Relaxed structures: Al on InGaP2(001)

The contact is strained to fit the semiconductor's face, in one or more orientations, and the learned potential PET-MAD chose the terminations. DFT then relaxed each cell, with the semiconductor's middle held.

A periodic cell with two interfaces (Al50Ga16In16P40), relaxed in r2SCAN:
122
Lattice="4.002 4.002 0 -8.0041 8.0041 0 2.6035 1.2674 39.2042" pbc="T T T"
P -2.001 4.002 0
P 2.001 4.002 0
P -6.003 8.004 0
P -2.001 8.004 0
In 2.001 2.001 1.549
In -2.001 6.003 1.549
In 2.001 6.003 1.549
In -2.001 10.005 1.549
P 0 2.001 3.098
P -4.002 6.003 3.098
P 0 6.003 3.098
P -4.002 10.005 3.098
Ga 0 4.002 4.406
Ga 4.002 4.002 4.406
Ga -4.002 8.004 4.406
Ga 0 8.004 4.406
P -2.003 4.002 5.714
P 2.004 3.998 5.716
P -6.007 8.007 5.715
P -1.997 8.004 5.712
In 2 2 7.279
In -1.997 6.004 7.269
In 2.004 6.001 7.266
In -2.001 10.006 7.266
P -0.006 2.022 8.828
P -4 6.021 8.816
P 0.006 5.987 8.819
P -3.995 9.982 8.824
Ga 4.004 3.999 10.088
Ga 0.008 8.006 10.08
Ga -0.008 4.01 10.18
Ga -3.992 7.997 10.175
P -2.07 4.037 11.479
P 2.051 4 11.457
P -6.049 8.003 11.46
P -1.922 7.978 11.462
Al 2.001 2.001 12.801
Al 2.021 6.022 12.777
Al -2.035 9.981 12.771
Al -1.97 6.021 12.865
P -4.018 9.502 14.037
P 0.016 2.48 14.056
Al 0.147 4.895 14.353
Al -4.142 7.087 14.362
Al 2.615 5.217 15.529
Al -1.985 6.004 15.526
Al 0.002 8.028 15.515
Al -2.609 10.71 15.541
Al 1.059 0.992 16.916
Al 2.95 2.949 16.911
Al -1.657 3.656 16.924
Al 0.329 5.647 16.959
Al -4.316 6.324 16.992
Al -2.338 8.336 16.982
Al 0.648 3.32 18.322
Al 2.701 5.302 18.344
Al 0 7.977 18.41
Al -4.682 8.636 18.419
Al -2.712 10.666 18.393
Al -1.985 5.974 18.472
Al 0.992 0.991 19.839
Al 2.972 2.972 19.785
Al 2.332 7.615 19.799
Al -2.338 8.333 19.836
Al 0.336 5.606 19.855
Al -0.356 10.302 19.851
Al -2.722 10.655 21.238
Al 0.642 3.282 21.277
Al 2.645 5.285 21.29
Al -2.008 5.959 21.262
Al -0.001 7.944 21.262
Al -4.695 8.642 21.257
Al 2.993 2.994 22.688
Al 4.953 4.957 22.711
Al 0.323 5.594 22.696
Al 2.279 7.596 22.654
Al -2.353 8.333 22.677
Al -0.382 10.252 22.672
Al 0.564 3.283 24.103
Al -2.023 6.094 24.115
Al -4.705 8.465 24.094
Al -2.743 10.697 24.238
Al 0.038 7.878 24.273
P 2.684 3.272 25.191
P 2.435 7.261 25.223
Al -2.404 8.386 25.607
Al -0.292 10.167 25.631
Al 2.588 5.264 26.466
Al -5.433 9.274 26.51
Al -1.409 5.251 26.556
P -3.406 9.181 27.715
P 0.614 5.275 27.775
P 4.574 5.254 27.76
P 0.589 9.351 27.777
In 0.601 3.261 29.331
In 0.563 7.307 29.294
In -3.356 11.219 29.268
In -3.395 7.279 29.377
P 2.632 3.253 30.84
P -1.389 7.282 30.904
P 2.582 7.277 30.853
P -1.41 11.267 30.893
Ga -1.392 5.265 32.181
Ga 2.606 5.265 32.156
Ga -5.409 9.276 32.178
Ga -1.397 9.275 32.203
P 0.611 5.265 33.481
P 4.598 5.273 33.483
P -3.408 9.27 33.492
P 0.61 9.273 33.494
In 0.603 3.268 35.04
In -3.399 7.27 35.04
In 0.603 7.27 35.04
In -3.4 11.272 35.04
P 2.604 3.268 36.589
P -1.398 7.27 36.589
P 2.604 7.27 36.589
P -1.398 11.272 36.589
Ga -1.398 5.269 37.897
Ga 2.604 5.269 37.897
Ga -5.401 9.271 37.897
Ga -1.398 9.271 37.897

A periodic cell with two interfaces (Al48Ga16In16P36), relaxed in r2SCAN:
116
Lattice="8.0041 0 0 0 8.0041 0 -2.0083 -2.0043 37.8264" pbc="T T T"
P 2.001 0 0
P 6.003 0 0
P 2.001 4.002 0
P 6.003 4.002 0
In 2.001 2.001 1.549
In 6.003 2.001 1.549
In 2.001 6.003 1.549
In 6.003 6.003 1.549
P 0 2.001 3.098
P 4.002 2.001 3.098
P 0 6.003 3.098
P 4.002 6.003 3.098
Ga 0 0 4.406
Ga 4.002 0 4.406
Ga 0 4.002 4.406
Ga 4.002 4.002 4.406
P 2.001 -0.001 5.711
P 6.003 -0.001 5.711
P 2.001 4.001 5.711
P 6.003 4.001 5.711
In 2 2 7.256
In 6.002 2 7.256
In 2 6.002 7.256
In 6.002 6.002 7.256
P -0.001 1.999 8.8
P 4.001 1.999 8.8
P -0.001 6.001 8.8
P 4 6.001 8.8
Ga -0.002 -0.002 10.1
Ga 4 -0.002 10.1
Ga -0.002 4 10.1
Ga 4 4 10.1
P 1.998 -0.003 11.437
P 6 -0.003 11.437
P 1.998 3.999 11.437
P 6 3.999 11.437
Al 1.997 1.999 12.838
Al 5.999 1.999 12.838
Al 1.997 6.001 12.838
Al 5.999 6.001 12.838
Al -0.004 2 14.715
Al 3.998 2 14.715
Al -0.004 6.002 14.715
Al 3.998 6.002 14.715
Al 1.996 -0.002 14.833
Al 5.998 -0.002 14.833
Al 1.996 4 14.833
Al 5.998 4 14.833
Al -0.005 -0.001 16.82
Al 3.997 -0.001 16.82
Al -0.005 4.001 16.82
Al 3.997 4.001 16.82
Al 1.996 2 16.894
Al 5.998 2 16.894
Al 1.996 6.002 16.894
Al 5.998 6.002 16.894
Al 1.996 0 18.883
Al 5.998 0 18.883
Al -0.005 2.001 18.9
Al 3.997 2.001 18.9
Al 1.996 4.002 18.883
Al 5.998 4.002 18.883
Al -0.005 6.003 18.9
Al 3.997 6.003 18.9
Al 1.996 2.002 20.894
Al 5.998 2.002 20.894
Al 1.996 6.004 20.894
Al 5.998 6.004 20.894
Al -0.005 0.001 20.964
Al 3.997 0.001 20.964
Al -0.005 4.003 20.964
Al 3.997 4.003 20.964
Al -0.005 2.002 22.962
Al 3.997 2.002 22.962
Al -0.005 6.004 22.962
Al 3.997 6.004 22.962
Al 1.996 0.001 23.073
Al 5.998 0.001 23.073
Al 1.996 4.003 23.073
Al 5.998 4.003 23.073
Al 1.996 2.001 24.972
Al 5.998 2.001 24.972
Al 1.996 6.003 24.972
Al 5.998 6.003 24.972
P -0.005 2.001 26.362
P 3.997 2.001 26.362
P -0.005 6.003 26.362
P 3.997 6.003 26.362
In -0.006 0 27.939
In 3.996 0 27.939
In -0.006 4.002 27.939
In 3.996 4.002 27.939
P 1.995 -0.001 29.489
P 5.997 -0.001 29.489
P 1.995 4.001 29.489
P 5.997 4.001 29.489
Ga 1.995 1.999 30.799
Ga 5.997 1.999 30.799
Ga 1.995 6.001 30.799
Ga 5.997 6.001 30.799
P -0.006 1.998 32.11
P 3.996 1.998 32.11
P -0.006 6 32.11
P 3.996 6 32.11
In -0.007 -0.003 33.662
In 3.995 -0.003 33.662
In -0.007 3.999 33.662
In 3.995 3.999 33.662
P 1.994 -0.003 35.211
P 5.996 -0.003 35.211
P 1.994 3.999 35.211
P 5.996 3.999 35.211
Ga 1.994 1.998 36.519
Ga 5.996 1.998 36.519
Ga 1.994 6 36.519
Ga 5.996 6 36.519

A periodic cell with two interfaces (Al52Ga16In16P40), relaxed in r2SCAN:
124
Lattice="8.0041 0 0 0 8.0041 0 -2.0084 0.6369 40.0995" pbc="T T T"
P 2.001 0 0
P 6.003 0 0
P 2.001 4.002 0
P 6.003 4.002 0
In 2.001 2.001 1.549
In 6.003 2.001 1.549
In 2.001 6.003 1.549
In 6.003 6.003 1.549
P 0 2.001 3.098
P 4.002 2.001 3.098
P 0 6.003 3.098
P 4.002 6.003 3.098
Ga 0 4.002 4.406
Ga 4.002 4.002 4.406
Ga 0 8.004 4.406
Ga 4.002 8.004 4.406
P 2.007 3.999 5.711
P 5.997 3.999 5.71
P 2.01 8.001 5.718
P 5.994 8.001 5.718
In 2.019 2.002 7.264
In 5.984 2.002 7.263
In 2.021 5.995 7.265
In 5.983 5.994 7.264
P -0.001 1.996 8.77
P 4.002 2.014 8.849
P -0.001 5.997 8.771
P 4.002 5.976 8.854
Ga -0.001 3.996 10.063
Ga -0.001 7.998 10.065
Ga 4.003 7.998 10.13
Ga 4.002 3.992 10.222
P 1.966 7.995 11.415
P 6.038 7.995 11.42
P 1.901 3.998 11.481
P 6.101 3.998 11.483
Al 1.875 1.96 12.775
Al 6.129 1.962 12.779
Al 1.885 6.031 12.79
Al 6.117 6.03 12.795
P 4.001 2.126 13.791
P 4 5.842 13.797
Al 0.003 1.538 14.677
Al 0.004 6.461 14.652
Al 3.992 3.979 15.275
Al -0.025 4.009 15.51
Al 3.993 1.24 15.896
Al 3.992 6.712 15.917
Al 1.521 7.98 16.383
Al 6.471 7.979 16.367
Al 1.885 2.626 16.855
Al 6.086 2.622 16.872
Al 1.879 5.369 16.909
Al 6.09 5.369 16.925
Al 3.983 3.972 18.308
Al -0.014 1.284 18.439
Al -0.014 3.991 18.389
Al -0.015 6.689 18.483
Al 3.984 1.279 18.578
Al 3.984 6.648 18.601
Al 1.993 2.651 19.854
Al 5.979 2.651 19.854
Al 1.989 5.307 19.865
Al 5.983 5.307 19.865
Al 1.98 7.98 19.926
Al 5.992 7.98 19.924
Al -0.016 1.342 21.308
Al -0.016 3.986 21.343
Al 3.987 3.965 21.329
Al -0.017 6.637 21.321
Al 3.987 1.298 21.38
Al 3.986 6.634 21.375
Al 1.974 2.645 22.849
Al 6.002 2.644 22.85
Al 1.99 5.33 22.764
Al 5.981 5.329 22.765
Al 2.001 7.95 22.776
Al 5.971 7.95 22.774
Al 3.987 1.266 24.24
Al -0.014 1.293 24.29
Al -0.014 3.999 24.321
Al 3.988 4.002 24.263
Al 3.998 6.629 24.696
Al -0.004 6.644 24.755
Al 2.004 2.642 25.627
Al 5.975 2.642 25.627
P 2.012 6.648 26.108
P 5.984 6.648 26.108
Al 1.996 0.633 27.346
Al 5.999 0.633 27.346
Al 1.995 4.654 27.343
Al 6 4.654 27.343
P -0.005 0.671 28.655
P 3.997 0.668 28.658
P -0.004 4.609 28.655
P 3.998 4.62 28.653
In -0.005 2.641 30.241
In 3.997 2.645 30.233
In -0.006 6.642 30.191
In 3.996 6.645 30.195
P 1.997 2.64 31.778
P 5.996 2.64 31.778
P 1.994 6.641 31.751
P 5.998 6.641 31.751
Ga 1.995 0.633 33.074
Ga 5.997 0.633 33.074
Ga 1.995 4.646 33.074
Ga 5.997 4.646 33.075
P -0.006 0.635 34.383
P 3.996 0.635 34.383
P -0.006 4.642 34.384
P 3.996 4.642 34.384
In -0.007 2.638 35.935
In 3.995 2.638 35.935
In -0.007 6.64 35.935
In 3.995 6.64 35.935
P 1.994 2.638 37.484
P 5.996 2.638 37.484
P 1.994 6.64 37.484
P 5.996 6.64 37.484
Ga 1.994 0.637 38.792
Ga 5.996 0.637 38.792
Ga 1.994 4.639 38.792
Ga 5.996 4.639 38.792

A periodic cell with two interfaces (Al60Ga20In20P48), relaxed in r2SCAN:
148
Lattice="4.002 8.0041 0 -8.0041 4.002 0 -0.5104 1.8763 38.6606" pbc="T T T"
P -6.003 4.002 0
P -2.001 4.002 0
P 2.001 4.002 0
P -2.001 8.004 0
P 2.001 8.004 0
In -2.001 2.001 1.549
In -6.003 6.003 1.549
In -2.001 6.003 1.549
In 2.001 6.003 1.549
In -2.001 10.005 1.549
P 0 2.001 3.098
P -4.002 6.003 3.098
P 0 6.003 3.098
P -4.002 10.005 3.098
P 0 10.005 3.098
Ga -4.002 4.002 4.406
Ga 0 4.002 4.406
Ga -4.002 8.004 4.406
Ga 0 8.004 4.406
Ga -4.002 12.006 4.406
P -6.003 3.996 5.716
P -2.004 3.996 5.713
P -6.001 7.994 5.708
P -2.001 8.004 5.71
P 2.005 8 5.711
In -2.003 1.994 7.268
In -6.011 5.997 7.269
In -2.015 6.002 7.257
In 2.022 5.992 7.254
In -1.992 9.998 7.272
P -0.006 1.986 8.821
P -4.01 6.01 8.821
P 0.007 5.991 8.77
P -3.992 9.972 8.825
P 0.006 9.996 8.828
Ga -3.998 4.012 10.122
Ga 0.006 4.011 10.092
Ga 0.002 7.965 10.098
Ga -4.002 11.973 10.119
Ga -3.999 7.987 10.174
P -6.003 3.984 11.44
P -1.972 4.046 11.431
P 1.986 7.954 11.436
P -1.95 7.919 11.472
P -6.049 8.032 11.468
Al -1.996 2.006 12.637
Al -6.051 6.009 12.738
Al -1.956 9.945 12.718
Al -1.941 5.96 12.924
Al 1.919 6.007 12.874
P -3.969 9.861 13.927
P -4.065 6.009 14.031
Al 0.099 10.201 14.35
Al -0.09 1.795 14.394
Al 0.027 5.964 14.798
Al -3.998 7.975 15.313
Al -1.732 3.751 15.373
Al -1.187 8.262 15.43
Al 1.716 8.283 15.377
Al -3.44 11.562 15.446
Al 1.191 3.638 15.606
Al -4.684 4.318 15.578
Al 0.57 10.192 17.225
Al -0.585 1.969 17.284
Al -0.223 4.748 17.579
Al -3.029 5.065 17.626
Al -5.866 5.551 17.602
Al 0.197 7.433 17.57
Al -2.604 7.872 17.63
Al -2.149 10.669 17.576
Al -4.978 11.099 17.605
Al -5.335 8.326 17.672
Al -1.807 3.464 19.491
Al 1.806 8.733 19.462
Al -0.949 9.069 19.538
Al -3.409 12.323 19.508
Al -4.598 3.87 19.557
Al 1.403 5.912 19.555
Al -1.414 6.293 19.564
Al -4.241 6.69 19.579
Al -7.057 7.12 19.555
Al -3.735 9.52 19.58
Al -0.232 4.703 21.525
Al 0.227 7.545 21.519
Al 0.58 10.271 21.524
Al -4.982 11.134 21.543
Al -0.588 1.904 21.557
Al -3.008 5.109 21.616
Al -5.788 5.482 21.579
Al -2.573 7.933 21.552
Al -5.4 8.332 21.572
Al -2.19 10.719 21.588
Al -1.879 3.474 23.424
Al 1.447 5.98 23.503
Al -1.336 6.415 23.468
Al -6.95 7.106 23.459
Al -0.97 9.144 23.53
Al -3.805 9.508 23.504
Al -4.186 6.713 23.566
Al 1.776 8.678 23.55
Al -3.448 12.282 23.637
Al -4.639 3.914 23.663
P -0.399 3.554 25.213
Al -4.543 10.621 25.824
Al -4.517 5.415 25.911
Al -0.487 5.78 25.945
Al -0.545 10.361 25.919
Al -0.522 1.404 26.118
P -2.576 9.97 27.127
P -2.526 5.875 27.182
P 1.54 5.972 27.164
P -6.437 5.784 27.277
P 1.387 9.847 27.25
In -6.463 7.902 28.695
In -2.553 7.933 28.691
In -2.47 3.877 28.779
In 1.399 7.878 28.84
In -2.478 11.832 28.871
P -0.457 3.881 30.295
P -4.508 7.9 30.305
P -0.597 7.879 30.341
P -4.542 11.89 30.332
P -4.462 3.866 30.365
Ga -0.497 1.886 31.628
Ga -4.504 5.89 31.628
Ga -0.525 5.868 31.628
Ga -4.527 9.889 31.635
Ga -0.507 9.875 31.661
P -6.504 5.882 32.938
P -2.513 5.876 32.945
P 1.477 5.879 32.94
P -2.522 9.884 32.946
P 1.504 9.878 32.944
In -2.511 3.877 34.496
In -6.513 7.879 34.496
In -2.511 7.879 34.496
In 1.491 7.879 34.496
In -2.511 11.881 34.496
P -4.512 3.877 36.045
P -0.51 3.877 36.045
P -4.512 7.879 36.045
P -0.51 7.879 36.045
P -4.512 11.881 36.045
Ga -0.51 1.876 37.353
Ga -4.512 5.878 37.353
Ga -0.51 5.878 37.353
Ga -4.512 9.88 37.353
Ga -0.51 9.88 37.353
